Relaxed structures: Ag2TiF6

In Ag2TiF6, every Ag atom was replaced by Na, Cu or Au. Each began in the structure of Ag2TiF6, and the atoms and the lattice relaxed within its symmetry.

Ag2TiF6 (P-31m), relaxed in PBEsol (GPAW):
{"group": "P-31m", "cell": {"a": 5.433, "c": 5.018}, "sites": [["Ag", "2c", "1/3", "2/3", 0], ["F", "6k", 0, 0.2826, 0.283], ["Ti", "1b", 0, 0, 0.5]]}

Ag2TiF6 (P-31m), relaxed in PBEsol+U (Quantum ESPRESSO):
{"group": "P-31m", "cell": {"a": 5.448, "c": 5.016}, "sites": [["Ag", "2c", "1/3", "2/3", 0], ["F", "6k", 0, 0.2818, 0.2826], ["Ti", "1b", 0, 0, 0.5]]}

Ag2TiF6 (P-31m), relaxed in rMS-RPBEl (VASP):
{"group": "P-31m", "cell": {"a": 5.694, "c": 5.051}, "sites": [["Ag", "2c", "1/3", "2/3", 0], ["F", "6k", 0, 0.273, 0.2827], ["Ti", "1b", 0, 0, 0.5]]}

Ag2TiF6 (P-31m), relaxed in LDA (SIESTA):
{"group": "P-31m", "cell": {"a": 5.348, "c": 4.908}, "sites": [["Ag", "2c", "1/3", "2/3", 0], ["F", "6k", 0, 0.2855, 0.2819], ["Ti", "1b", 0, 0, 0.5]]}

Na2TiF6 (P-31m), relaxed in r2SCAN (VASP):
{"group": "P-31m", "cell": {"a": 5.328, "c": 4.62}, "sites": [["F", "6k", 0, 0.2899, 0.2669], ["Na", "2c", "1/3", "2/3", 0], ["Ti", "1b", 0, 0, 0.5]]}

Na2TiF6 (P-31m), relaxed in rMS-RPBEl (VASP):
{"group": "P-31m", "cell": {"a": 5.547, "c": 4.785}, "sites": [["F", "6k", 0, 0.2812, 0.272], ["Na", "2c", "1/3", "2/3", 0], ["Ti", "1b", 0, 0, 0.5]]}

Cu2TiF6 (P-31m), unstable to distortion according to a learned potential, relaxed in PBEsol (GPAW):
{"group": "P-31m", "cell": {"a": 5.062, "c": 4.755}, "sites": [["Cu", "2c", "1/3", "2/3", 0], ["F", "6k", 0, 0.306, 0.2655], ["Ti", "1b", 0, 0, 0.5]]}

Cu2TiF6 (P-31m), unstable to distortion according to a learned potential, relaxed in rMS-RPBEl (VASP):
{"group": "P-31m", "cell": {"a": 5.198, "c": 4.849}, "sites": [["Cu", "2c", "1/3", "2/3", 0], ["F", "6k", 0, 0.3004, 0.2673], ["Ti", "1b", 0, 0, 0.5]]}

Au2TiF6 (P-31m), unstable to distortion according to a learned potential, relaxed in PBEsol (GPAW) (doubtful):
{"group": "P-31m", "cell": {"a": 4.926, "c": 5.889}, "sites": [["Au", "2c", "1/3", "2/3", 0], ["F", "6k", 0, 0.3077, 0.3112], ["Ti", "1b", 0, 0, 0.5]]}

Au2TiF6 (P-31m), unstable to distortion according to a learned potential, relaxed in PBEsol+U (Quantum ESPRESSO):
{"group": "P-31m", "cell": {"a": 4.899, "c": 5.911}, "sites": [["Au", "2c", "1/3", "2/3", 0], ["F", "6k", 0, 0.3088, 0.311], ["Ti", "1b", 0, 0, 0.5]]}

Au2TiF6 (P-31m), unstable to distortion according to a learned potential, relaxed in rMS-RPBEl (VASP):
{"group": "P-31m", "cell": {"a": 5.108, "c": 5.922}, "sites": [["Au", "2c", "1/3", "2/3", 0], ["F", "6k", 0, 0.2989, 0.3095], ["Ti", "1b", 0, 0, 0.5]]}

Au2TiF6 (P-31m), unstable to distortion according to a learned potential, relaxed in LDA (SIESTA):
{"group": "P-31m", "cell": {"a": 4.803, "c": 5.841}, "sites": [["Au", "2c", "1/3", "2/3", 0], ["F", "6k", 0, 0.3148, 0.3134], ["Ti", "1b", 0, 0, 0.5]]}

Na2TiF6 (P-31m), held on the lattice of Ag2TiF6, relaxed in PBEsol (GPAW):
{"group": "P-31m", "cell": {"a": 5.433, "c": 5.018}, "sites": [["F", "6k", 0, 0.2818, 0.2775], ["Na", "2c", "1/3", "2/3", 0], ["Ti", "1b", 0, 0, 0.5]]}

Na2TiF6 (P-31m), held on the lattice of Ag2TiF6, relaxed in r2SCAN (VASP):
{"group": "P-31m", "cell": {"a": 5.491, "c": 4.967}, "sites": [["F", "6k", 0, 0.2802, 0.2755], ["Na", "2c", "1/3", "2/3", 0], ["Ti", "1b", 0, 0, 0.5]]}

Na2TiF6 (P-31m), held on the lattice of Ag2TiF6, relaxed in rMS-RPBEl (VASP):
{"group": "P-31m", "cell": {"a": 5.694, "c": 5.052}, "sites": [["F", "6k", 0, 0.2733, 0.2793], ["Na", "2c", "1/3", "2/3", 0], ["Ti", "1b", 0, 0, 0.5]]}
